Relaxed surfaces of YInO3 (Pnma)

Miller indices refer to the conventional cell with roughly a = 5.8 Å, b = 8.1 Å, c = 5.5 Å. A slab's termination, or an adsorbate's site, needn't be the most stable one. Unless it was free, the lattice is the bulk crystal's, which may come from another functional.

A (121) slab (12 In, 36 O and 12 Y atoms), relaxed in RPBE:
60
Lattice="8.0776 0 0 -0.4253 11.6642 0 0 0 23.61" pbc="T T F"
O 6.915 10.364 7.799
O 3.96 2.243 7.937
O 4.193 8.005 7.979
O 7.893 3.861 8.11
O 2.172 5.517 8.073
Y 2.127 3.313 8.584
O 1.906 11.041 8.632
In 0.167 5.877 8.765
In 0.258 0.114 8.865
Y 5.917 3.254 8.872
Y 6.076 8.836 8.911
Y 2.377 8.903 8.856
In 4.171 0.423 9
In 3.95 6.182 9.037
O 0.28 7.992 9.121
O 6.312 1.079 9.255
O 6.067 5.878 9.408
O 3.763 4.184 9.892
O 4.334 10.125 9.868
O 1.168 1.838 10.031
O 3.008 7.508 10.623
O 0.519 5.192 10.851
O 7.668 10.968 10.914
O 3.993 1.146 11.119
O 6.291 3.171 11.091
O 6.109 8.277 11.358
Y 6.275 0.61 11.496
Y 6.554 6.062 11.73
In 0.213 3.297 11.805
In 4.251 3.297 11.805
In 0 9.129 11.805
In 4.039 9.129 11.805
Y 1.949 0.531 11.88
Y 2.228 5.983 12.114
O 1.968 9.981 12.252
O 2.212 3.423 12.519
O 4.51 5.448 12.491
O 0.41 7.29 12.696
O 7.983 1.401 12.759
O 5.069 10.75 12.987
O 7.334 4.756 13.579
O 4.74 2.409 13.718
O 3.744 8.132 13.742
O 2.436 0.716 14.202
O 2.191 5.514 14.355
O -0.28 10.266 14.489
In 4.553 0.412 14.573
In 4.332 6.17 14.61
Y 2.586 3.34 14.738
In 0.168 6.48 14.745
Y 2.002 9.421 14.699
In 0.259 0.717 14.845
Y 5.7 9.355 14.754
Y 6.375 3.28 15.026
O 6.171 7.217 14.978
O 6.331 1.077 15.537
O 0.61 2.732 15.5
O 3.884 10.252 15.631
O 4.543 4.351 15.673
O 1.162 7.894 15.811

A (121) slab with H added as an adsorbate (1 H, 12 In, 36 O and 12 Y atoms), relaxed in RPBE with the first 35 atoms held:
61
Lattice="8.0776 0 0 -0.4253 11.6642 0 0 0 23.61" pbc="T T F"
O 6.915 10.364 6.549
O 3.96 2.243 6.687
O 4.193 8.005 6.729
O 2.172 5.517 6.823
O 7.893 3.861 6.86
Y 2.127 3.313 7.334
O 1.906 11.041 7.382
In 0.167 5.877 7.515
In 0.258 0.114 7.615
Y 5.917 3.254 7.622
Y 2.377 8.903 7.606
In 4.171 0.423 7.75
Y 6.076 8.836 7.661
In 3.95 6.182 7.787
O 0.28 7.992 7.871
O 6.312 1.079 8.005
O 6.067 5.878 8.158
O 3.763 4.184 8.642
O 4.334 10.125 8.618
O 1.168 1.838 8.781
O 3.008 7.508 9.373
O 0.519 5.192 9.601
O 7.668 10.968 9.664
O 6.291 3.171 9.841
O 3.993 1.146 9.869
O 6.109 8.277 10.108
Y 6.275 0.61 10.246
Y 6.554 6.062 10.48
Y 1.949 0.531 10.63
In 0.213 3.297 10.555
In 4.251 3.297 10.555
In 0 9.129 10.555
In 4.039 9.129 10.555
Y 2.228 5.983 10.864
O 1.968 9.981 11.002
O 2.217 3.493 11.316
O 4.504 5.49 11.277
O 8.008 1.385 11.527
O 0.416 7.306 11.524
O 5.089 10.8 11.774
O 7.315 4.705 12.269
O 4.657 2.492 12.544
O 3.771 8.247 12.543
O 2.444 0.452 12.953
O 2.205 5.651 13.177
In 4.595 0.501 13.354
In 4.385 6.261 13.395
Y 2.075 9.667 13.362
O -0.253 10.285 13.441
Y 2.623 3.496 13.537
In 0.152 6.455 13.532
Y 5.698 9.431 13.528
In 0.286 0.767 13.633
Y 6.388 3.356 13.803
O 6.223 7.297 13.845
O 6.362 1.17 14.315
O 0.69 2.768 14.269
O 3.908 10.342 14.431
O 4.577 4.435 14.483
O 1.259 7.997 14.719
H 0.681 8.309 15.434

A (121) slab with H added as an adsorbate (1 H, 12 In, 36 O and 12 Y atoms), relaxed in RPBE with the first 35 atoms held:
61
Lattice="8.0776 0 0 -0.4253 11.6642 0 0 0 23.61" pbc="T T F"
O 6.915 10.364 6.549
O 3.96 2.243 6.687
O 4.193 8.005 6.729
O 2.172 5.517 6.823
O 7.893 3.861 6.86
Y 2.127 3.313 7.334
O 1.906 11.041 7.382
In 0.167 5.877 7.515
In 0.258 0.114 7.615
Y 5.917 3.254 7.622
Y 2.377 8.903 7.606
In 4.171 0.423 7.75
Y 6.076 8.836 7.661
In 3.95 6.182 7.787
O 0.28 7.992 7.871
O 6.312 1.079 8.005
O 6.067 5.878 8.158
O 3.763 4.184 8.642
O 4.334 10.125 8.618
O 1.168 1.838 8.781
O 3.008 7.508 9.373
O 0.519 5.192 9.601
O 7.668 10.968 9.664
O 6.291 3.171 9.841
O 3.993 1.146 9.869
O 6.109 8.277 10.108
Y 6.275 0.61 10.246
Y 6.554 6.062 10.48
Y 1.949 0.531 10.63
In 0.213 3.297 10.555
In 4.251 3.297 10.555
In 0 9.129 10.555
In 4.039 9.129 10.555
Y 2.228 5.983 10.864
O 1.968 9.981 11.002
O 2.212 3.372 11.292
O 4.525 5.429 11.26
O 0.423 7.256 11.466
O 7.976 1.41 11.571
O 5.043 10.757 11.754
O 7.367 4.678 12.337
O 4.72 2.374 12.468
O 3.744 8.085 12.474
O -0.31 10.025 12.988
O 2.374 0.782 13.082
O 2.222 5.472 13.101
In 4.544 0.365 13.401
In 4.318 6.122 13.371
Y 5.655 9.234 13.433
Y 2.002 9.307 13.43
In 0.213 0.457 13.547
Y 2.665 3.3 13.479
In 0.177 6.41 13.511
Y 6.329 3.259 13.738
O 6.16 7.114 13.754
O 6.399 1.067 14.317
O 4.516 4.271 14.431
O 3.884 10.16 14.379
O 0.601 3.072 14.591
O 1.18 7.815 14.592
H 0.615 2.767 15.514

A (121) slab with H added as an adsorbate (1 H, 12 In, 36 O and 12 Y atoms), relaxed in r2SCAN with the first 35 atoms held:
61
Lattice="7.9874 0 0 -0.4579 11.3803 0 0 0 23.4125" pbc="T T F"
O 6.913 9.936 6.498
O 3.92 2.124 6.671
O 2.119 5.377 6.849
O 4.154 7.745 6.78
O 7.834 3.681 6.852
Y 2.082 3.163 7.328
O 1.874 10.706 7.455
In 0.258 0.007 7.56
Y 5.863 3.103 7.571
In 0.17 5.653 7.576
In 4.178 0.308 7.655
In 3.932 5.926 7.749
Y 6.031 8.53 7.711
Y 2.334 8.592 7.682
O 6.263 0.932 7.903
O 6.026 5.635 8.108
O 0.272 7.718 8.145
O 3.696 4.008 8.639
O 4.355 9.813 8.622
O 1.112 1.671 8.722
O 3.033 7.133 9.317
O 0.564 4.868 9.539
O 7.506 10.475 9.509
O 3.96 0.972 9.712
O 6.235 3.012 9.758
Y 6.175 0.361 10.129
O 6.012 7.869 10.179
Y 1.949 0.32 10.446
In 0.229 2.999 10.456
In 4.223 2.999 10.456
Y 6.497 5.678 10.467
In 0 8.689 10.456
In 3.994 8.689 10.456
O 1.975 9.509 10.733
Y 2.27 5.637 10.784
O 2.215 3.05 11.19
O 4.478 5.055 11.205
O 7.9 1.114 11.37
O 0.513 6.93 11.505
O 4.93 10.283 11.609
O 7.305 4.273 12.112
O 4.699 2.061 12.335
O 3.648 7.651 12.314
O 2.423 0.189 12.784
O -0.269 9.659 12.783
O 2.221 5.166 13.077
Y 2.005 9.031 13.08
In 4.537 0.142 13.197
Y 5.641 8.843 13.226
In 0.304 0.367 13.343
In 4.322 5.737 13.262
Y 2.617 2.997 13.374
In 0.172 5.921 13.434
O 6.138 6.748 13.46
Y 6.399 2.897 13.622
O 6.352 0.67 14.083
O 0.669 2.324 14.06
O 3.819 9.689 14.157
O 4.556 3.93 14.29
O 1.069 7.62 14.532
H 1.493 7.299 15.334

A (121) slab with H added as an adsorbate (1 H, 12 In, 36 O and 12 Y atoms, net moment 1 μB), relaxed in r2SCAN with the first 35 atoms held:
61
Lattice="7.9874 0 0 -0.4579 11.3803 0 0 0 23.4125" pbc="T T F"
O 6.913 9.936 6.498
O 3.92 2.124 6.671
O 2.119 5.377 6.849
O 4.154 7.745 6.78
O 7.834 3.681 6.852
Y 2.082 3.163 7.328
O 1.874 10.706 7.455
In 0.258 0.007 7.56
Y 5.863 3.103 7.571
In 0.17 5.653 7.576
In 4.178 0.308 7.655
In 3.932 5.926 7.749
Y 6.031 8.53 7.711
Y 2.334 8.592 7.682
O 6.263 0.932 7.903
O 6.026 5.635 8.108
O 0.272 7.718 8.145
O 3.696 4.008 8.639
O 4.355 9.813 8.622
O 1.112 1.671 8.722
O 3.033 7.133 9.317
O 0.564 4.868 9.539
O 7.506 10.475 9.509
O 3.96 0.972 9.712
O 6.235 3.012 9.758
Y 6.175 0.361 10.129
O 6.012 7.869 10.179
Y 1.949 0.32 10.446
In 0.229 2.999 10.456
In 4.223 2.999 10.456
Y 6.497 5.678 10.467
In 0 8.689 10.456
In 3.994 8.689 10.456
O 1.975 9.509 10.733
Y 2.27 5.637 10.784
O 2.216 3.035 11.183
O 4.477 5.054 11.188
O 7.903 1.111 11.359
O 0.513 6.935 11.521
O 4.927 10.287 11.6
O 7.302 4.252 12.079
O 4.695 2.076 12.348
O 3.64 7.652 12.308
O 2.43 0.184 12.778
O -0.268 9.681 12.781
O 2.24 5.169 13.048
Y 2.001 9.03 13.075
In 4.541 0.15 13.19
In 4.32 5.748 13.235
Y 5.651 8.853 13.215
In 0.307 0.378 13.333
Y 2.626 3.014 13.367
O 6.124 6.766 13.376
In 0.156 5.883 13.505
Y 6.42 2.93 13.633
O 6.354 0.689 14.074
O 0.69 2.312 14.055
O 3.827 9.698 14.148
O 4.565 3.963 14.282
O 1.068 7.648 14.527
H 1.419 7.359 15.372

A (121) slab with H added as an adsorbate (1 H, 12 In, 36 O and 12 Y atoms), relaxed in r2SCAN with the first 35 atoms held:
61
Lattice="7.9874 0 0 -0.4579 11.3803 0 0 0 23.4125" pbc="T T F"
O 6.913 9.936 6.498
O 3.92 2.124 6.671
O 2.119 5.377 6.849
O 4.154 7.745 6.78
O 7.834 3.681 6.852
Y 2.082 3.163 7.328
O 1.874 10.706 7.455
In 0.258 0.007 7.56
Y 5.863 3.103 7.571
In 0.17 5.653 7.576
In 4.178 0.308 7.655
In 3.932 5.926 7.749
Y 6.031 8.53 7.711
Y 2.334 8.592 7.682
O 6.263 0.932 7.903
O 6.026 5.635 8.108
O 0.272 7.718 8.145
O 3.696 4.008 8.639
O 4.355 9.813 8.622
O 1.112 1.671 8.722
O 3.033 7.133 9.317
O 0.564 4.868 9.539
O 7.506 10.475 9.509
O 3.96 0.972 9.712
O 6.235 3.012 9.758
Y 6.175 0.361 10.129
O 6.012 7.869 10.179
Y 1.949 0.32 10.446
In 0.229 2.999 10.456
In 4.223 2.999 10.456
Y 6.497 5.678 10.467
In 0 8.689 10.456
In 3.994 8.689 10.456
O 1.975 9.509 10.733
Y 2.27 5.637 10.784
O 2.215 2.988 11.195
O 4.478 5.068 11.205
O 7.885 1.131 11.405
O 0.532 6.911 11.417
O 4.89 10.27 11.67
O 7.342 4.345 12.183
O 4.768 2.067 12.279
O 3.699 7.691 12.372
O -0.281 9.619 12.583
O 2.437 0.178 12.839
O 2.215 5.127 13.04
Y 1.893 8.921 13.12
In 4.529 0.169 13.185
Y 5.771 8.784 13.157
In 4.299 5.747 13.26
In 0.32 0.364 13.405
Y 2.606 2.975 13.382
In 0.233 6.009 13.366
O 6.163 6.696 13.43
Y 6.393 2.88 13.597
O 6.334 0.613 14.12
O 0.635 2.4 14.065
O 4.564 3.94 14.264
O 1.02 7.567 14.383
O 3.899 9.601 14.361
H 3.885 9.834 15.295

A (121) slab (12 In, 36 O and 12 Y atoms), relaxed in HSE06+D4 with the first 35 atoms held:
60
Lattice="7.9874 0 0 -0.4579 11.3803 0 0 0 23.4125" pbc="T T F"
O 6.913 9.936 6.498
O 3.92 2.124 6.671
O 2.119 5.377 6.849
O 4.154 7.745 6.78
O 7.834 3.681 6.852
Y 2.082 3.163 7.328
O 1.874 10.706 7.455
In 0.258 0.007 7.56
Y 5.863 3.103 7.571
In 0.17 5.653 7.576
In 4.178 0.308 7.655
In 3.932 5.926 7.749
Y 6.031 8.53 7.711
Y 2.334 8.592 7.682
O 6.263 0.932 7.903
O 6.026 5.635 8.108
O 0.272 7.718 8.145
O 3.696 4.008 8.639
O 4.355 9.813 8.622
O 1.112 1.671 8.722
O 3.033 7.133 9.317
O 0.564 4.868 9.539
O 7.506 10.475 9.509
O 3.96 0.972 9.712
O 6.235 3.012 9.758
Y 6.175 0.361 10.129
O 6.012 7.869 10.179
Y 1.949 0.32 10.446
In 0.229 2.999 10.456
In 4.223 2.999 10.456
Y 6.497 5.678 10.467
In 0 8.689 10.456
In 3.994 8.689 10.456
O 1.975 9.509 10.733
Y 2.27 5.637 10.784
O 2.209 3.007 11.145
O 4.485 5.031 11.181
O 7.883 1.133 11.349
O 0.481 6.902 11.377
O 4.954 10.25 11.577
O 7.325 4.341 12.188
O 4.746 1.997 12.258
O 3.632 7.573 12.279
O 2.42 0.381 12.771
O -0.275 9.674 12.759
O 2.186 5.077 12.986
In 4.509 0.079 13.127
In 4.282 5.691 13.219
Y 5.649 8.797 13.199
Y 1.962 8.853 13.18
In 0.28 0.356 13.303
Y 2.569 2.913 13.312
In 0.193 6.011 13.318
O 6.109 6.691 13.419
Y 6.353 2.837 13.556
O 6.32 0.634 14.022
O 0.606 2.319 14.019
O 3.833 9.647 14.092
O 4.527 3.886 14.201
O 1.071 7.451 14.374

A (121) slab with H added as an adsorbate (1 H, 12 In, 36 O and 12 Y atoms, net moment 1 μB), relaxed in HSE06+D4 with the first 35 atoms held:
61
Lattice="7.9874 0 0 -0.4579 11.3803 0 0 0 23.4125" pbc="T T F"
O 6.913 9.936 6.498
O 3.92 2.124 6.671
O 2.119 5.377 6.849
O 4.154 7.745 6.78
O 7.834 3.681 6.852
Y 2.082 3.163 7.328
O 1.874 10.706 7.455
In 0.258 0.007 7.56
Y 5.863 3.103 7.571
In 0.17 5.653 7.576
In 4.178 0.308 7.655
In 3.932 5.926 7.749
Y 6.031 8.53 7.711
Y 2.334 8.592 7.682
O 6.263 0.932 7.903
O 6.026 5.635 8.108
O 0.272 7.718 8.145
O 3.696 4.008 8.639
O 4.355 9.813 8.622
O 1.112 1.671 8.722
O 3.033 7.133 9.317
O 0.564 4.868 9.539
O 7.506 10.475 9.509
O 3.96 0.972 9.712
O 6.235 3.012 9.758
Y 6.175 0.361 10.129
O 6.012 7.869 10.179
Y 1.949 0.32 10.446
In 0.229 2.999 10.456
In 4.223 2.999 10.456
Y 6.497 5.678 10.467
In 0 8.689 10.456
In 3.994 8.689 10.456
O 1.975 9.509 10.733
Y 2.27 5.637 10.784
O 2.216 3.049 11.173
O 4.476 5.061 11.168
O 7.907 1.113 11.331
O 0.509 6.931 11.494
O 4.926 10.295 11.58
O 7.295 4.255 12.062
O 4.671 2.089 12.343
O 3.641 7.672 12.3
O 2.427 0.168 12.748
O -0.275 9.696 12.761
O 2.247 5.187 13.019
Y 2.01 9.058 13.054
In 4.541 0.162 13.153
In 4.329 5.764 13.198
Y 5.649 8.864 13.181
In 0.303 0.391 13.295
Y 2.621 3.049 13.341
O 6.12 6.787 13.337
In 0.156 5.913 13.469
Y 6.412 2.943 13.601
O 6.353 0.717 14.017
O 0.697 2.317 14.006
O 3.837 9.721 14.11
O 4.57 3.987 14.239
O 1.07 7.669 14.487
H 1.409 7.387 15.336

A (121) slab (16 In, 48 O and 16 Y atoms), relaxed in r2SCAN with the first 30 atoms held:
80
Lattice="7.9874 0 0 -0.4579 11.3803 0 0 0 26.2572" pbc="T T F"
Y 6.146 0.4 11.456
Y 1.979 0.271 11.587
O 6.002 7.919 11.627
In 0.229 2.999 11.706
In 4.223 2.999 11.706
In 0 8.689 11.706
In 3.994 8.689 11.706
Y 6.466 5.727 11.826
O 1.985 9.46 11.785
Y 2.299 5.598 11.957
O 2.238 3.092 12.475
O 4.47 5.039 12.526
O 7.847 1.159 12.716
O 0.598 6.872 12.693
O 4.823 10.344 12.918
O 7.387 4.24 13.339
O 4.82 2.045 13.541
O 3.625 7.713 13.564
O -0.247 9.545 13.731
O 2.443 0.112 13.782
Y 1.924 8.986 14.301
Y 5.744 8.858 14.432
O 2.238 5.125 14.472
In 0.458 0.205 14.551
In 4.452 0.205 14.551
In 0.229 5.895 14.551
In 4.223 5.895 14.551
O 6.208 6.666 14.63
Y 2.701 2.933 14.67
Y 6.522 2.804 14.801
O 6.924 9.96 7.739
O 3.895 2.204 7.961
O 7.803 3.742 8.095
O 2.082 5.436 8.097
O 4.111 7.836 8.062
Y 2.044 3.234 8.61
In 0.208 0.058 8.828
Y 5.858 3.154 8.838
O 1.853 10.795 8.833
In 4.19 0.363 8.9
In 0.134 5.707 8.854
In 3.916 5.978 8.957
Y 6.017 8.599 8.974
Y 2.309 8.667 9.048
O 6.245 0.976 9.142
O 5.996 5.714 9.397
O 0.238 7.766 9.474
O 4.369 9.861 9.903
O 1.07 1.736 9.996
O 3.609 4.107 9.964
O 3.063 7.121 10.572
O 7.444 10.5 10.749
O 0.547 4.881 10.772
O 3.96 1.016 10.946
O 6.215 3.011 10.996
O 6.453 0.193 15.261
O 0.721 2.188 15.311
O 4.766 4.085 15.509
O 3.676 9.704 15.486
O 1.16 7.463 15.685
O 3.61 1.468 16.261
O 0.613 10.478 16.293
O -0.147 4.723 16.354
O 3.985 6.818 16.784
O 6.214 8.871 16.86
O 6.423 2.228 17.115
Y 1.914 5.917 17.21
Y 6.193 5.985 17.283
In 0.307 8.607 17.3
Y 6.81 0.05 17.419
In 0.49 2.841 17.357
In 4.473 3.146 17.429
O 2.37 3.789 17.424
In 4.089 8.877 17.404
Y 2.178 11.351 17.647
O 0.112 6.748 18.195
O 2.14 9.148 18.161
O 4.407 10.843 18.162
O 0.785 1 18.296
O 5.286 4.624 18.518

A (100) slab (8 In, 24 O and 8 Y atoms), relaxed in r2SCAN:
40
Lattice="5.4836 0 0 0 8.1193 0 0 0 26.2341" pbc="T T F"
O 0.787 4.22 7.968
O 0.787 7.959 7.968
O 3.491 6.089 8.321
Y 0.149 2.03 8.599
In 2.683 4.201 8.826
In 2.683 7.978 8.826
O 2.237 2.03 9.017
Y 0.072 6.089 8.957
O 4.383 0.624 9.878
O 4.383 3.436 9.878
O 1.792 4.64 10.674
O 1.792 7.539 10.674
O 4.696 6.089 11.187
Y 2.927 2.03 11.259
In 5.481 4.111 11.639
In 5.481 8.068 11.639
O 0.769 2.03 11.912
Y 2.638 6.089 12.134
O 3.803 0.604 12.783
O 3.803 3.456 12.783
O 1.062 4.663 13.451
O 1.062 7.516 13.451
Y 5.379 2.03 14.1
O 3.511 6.089 14.322
In 2.739 0.051 14.595
In 2.739 4.008 14.595
O 1.954 2.03 15.047
Y 0.186 6.089 14.975
O 4.533 0.58 15.56
O 4.533 3.48 15.56
O 1.641 4.683 16.356
O 1.641 7.496 16.356
O 4.979 6.089 17.217
Y 2.814 2.03 17.277
In 5.425 0.141 17.408
In 5.425 3.919 17.408
Y 2.89 6.089 17.635
O 0.749 2.03 17.913
O 3.529 0.161 18.266
O 3.529 3.899 18.266

A (001) slab (8 In, 24 O and 8 Y atoms), relaxed in r2SCAN:
40
Lattice="5.8076 0 0 0 8.1193 0 0 0 27.441" pbc="T T F"
O 2.346 6.089 8.713
O 4.91 0.081 8.798
O 4.91 3.979 8.798
Y 0.206 6.089 9.226
Y 0.005 2.03 9.449
O 2.257 2.03 9.578
In 2.96 4.141 9.556
In 2.96 8.038 9.556
O 1.081 4.646 10.682
O 1.081 7.533 10.682
O 5.214 2.03 11.496
O 3.668 4.447 11.509
O 3.668 7.732 11.509
Y 2.335 6.089 12.229
In 5.604 4.094 12.303
In 5.604 8.085 12.303
Y 3.134 2.03 12.564
O 0.196 6.089 13.102
O 1.526 0.676 13.424
O 1.526 3.384 13.424
O 4.429 0.676 14.017
O 4.429 3.384 14.017
O 3.1 6.089 14.339
Y 0.23 2.03 14.877
In 2.7 4.094 15.138
In 2.7 8.085 15.138
Y 5.239 6.089 15.212
O 2.311 2.03 15.945
O 0.764 4.447 15.932
O 0.764 7.732 15.932
O 3.985 4.646 16.759
O 3.985 7.533 16.759
O 5.161 2.03 17.863
In 0.057 4.141 17.885
In 0.057 8.038 17.885
Y 2.908 2.03 17.992
Y 3.109 6.089 18.215
O 2.006 0.081 18.643
O 2.006 3.979 18.643
O 5.249 6.089 18.728

A (110) slab (12 In, 36 O and 12 Y atoms), relaxed in r2SCAN:
60
Lattice="5.4836 0 0 0 9.9825 0 0 0 30.0845" pbc="T T F"
O 3.152 0.357 7.849
Y 2.572 8.296 8.07
O 0.482 8.544 8.325
O 1.987 6.143 8.638
In 2.763 1.721 9.206
In 0.073 6.679 9.303
O 3.777 7.926 9.833
O 4.746 4.895 9.933
Y 5.359 9.692 10.187
O 1.996 3.226 10.33
O 4.525 1.783 10.367
Y 2.725 5.346 10.536
O 1.963 0.282 10.647
O 0.869 7.531 11.086
In 0.082 3.413 11.276
In 2.712 8.425 11.678
O 4.366 9.633 12.184
O 3.528 6.549 12.344
Y 2.945 1.641 12.354
O 1.072 4.973 12.498
O 3.903 3.634 12.676
O 0.835 2.002 12.934
Y 0.098 6.938 13.125
O 1.67 8.851 13.461
In 2.762 5.114 13.787
In 0.039 0.149 13.912
O 3.854 1.385 14.395
Y 5.372 3.325 14.573
O 4.718 8.261 14.815
O 4.563 5.411 14.945
O 1.821 6.568 15.139
O 1.976 3.718 15.269
Y 2.63 8.654 15.511
O 1.112 0.611 15.689
In 2.781 1.848 16.172
In 0.02 6.865 16.297
O 4.412 3.128 16.624
Y 2.84 5.041 16.959
O 3.577 9.977 17.151
O 1.161 8.345 17.409
O 3.813 7.006 17.586
Y 0.203 0.355 17.731
O 0.786 5.43 17.741
O 1.624 2.346 17.901
In 5.454 3.554 18.406
In 2.824 8.566 18.808
O 3.611 4.448 18.998
O 4.705 1.714 19.437
Y 5.467 6.633 19.549
O 1.783 0.214 19.717
O 4.738 8.753 19.755
Y 2.617 2.287 19.898
O 2.004 7.084 20.152
O 1.036 4.053 20.251
In 2.815 5.3 20.781
In 0.022 0.276 20.879
O 4.729 5.836 21.446
O 3.224 3.435 21.759
Y 5.314 3.683 22.015
O 0.41 1.64 22.236
